Relaxed structures from a DFT study of a 5-layer stack of WSe2 in AbA BaB CbC BcB CbC stacking; sites lettered from the bottom, anions in capitals

They can include metastable forms, forms that only their symmetry keeps from distorting, and reference structures, such as a clean host or a free molecule. Many lattices were held, and may come from another functional.

A free-standing sheet (10 Se and 5 W atoms), relaxed in r2SCAN+rVV10:
15
Lattice="2.8606 -1.6516 0 2.8606 1.6516 0 0 0 44" pbc="T T F"
Se 0 0 7.124
W 1.907 0 8.791
Se 0 0 10.46
Se 1.907 0 13.727
W 0 0 15.395
Se 1.907 0 17.062
Se 3.814 0 20.337
W 1.907 0 22.005
Se 3.814 0 23.673
Se 1.907 0 26.934
W 3.814 0 28.602
Se 1.907 0 30.271
Se 3.814 0 33.539
W 1.907 0 35.207
Se 3.814 0 36.874

A free-standing sheet (10 Se and 5 W atoms), relaxed in rev-vdW-DF2:
15
Lattice="2.857 -1.6495 0 2.857 1.6495 0 0 0 44" pbc="T T F"
Se 0 0 7.199
W 1.905 0 8.885
Se 0 0 10.574
Se 1.905 0 13.751
W 0 0 15.44
Se 1.905 0 17.127
Se 3.809 0 20.314
W 1.905 0 22.003
Se 3.809 0 23.691
Se 1.905 0 26.87
W 3.809 0 28.559
Se 1.905 0 30.248
Se 3.809 0 33.426
W 1.905 0 35.114
Se 3.809 0 36.801

A free-standing sheet (10 Se and 5 W atoms), relaxed in optB86b-vdW:
15
Lattice="2.855 -1.6483 0 2.855 1.6483 0 0 0 44" pbc="T T F"
Se 0 0 7.173
W 1.903 0 8.86
Se 0 0 10.55
Se 1.903 0 13.737
W 0 0 15.427
Se 1.903 0 17.115
Se 3.807 0 20.314
W 1.903 0 22.003
Se 3.807 0 23.692
Se 1.903 0 26.882
W 3.807 0 28.571
Se 1.903 0 30.26
Se 3.807 0 33.449
W 1.903 0 35.139
Se 3.807 0 36.825

A free-standing sheet (10 Se and 5 W atoms), relaxed in LDA:
15
Lattice="2.8167 -1.6262 0 2.8167 1.6262 0 0 0 44" pbc="T T F"
Se 0 0 7.485
W 1.878 0 9.156
Se 0 0 10.829
Se 1.878 0 13.895
W 0 0 15.569
Se 1.878 0 17.241
Se 3.756 0 20.333
W 1.878 0 22.006
Se 3.756 0 23.679
Se 1.878 0 26.754
W 3.756 0 28.428
Se 1.878 0 30.101
Se 3.756 0 33.169
W 1.878 0 34.842
Se 3.756 0 36.513
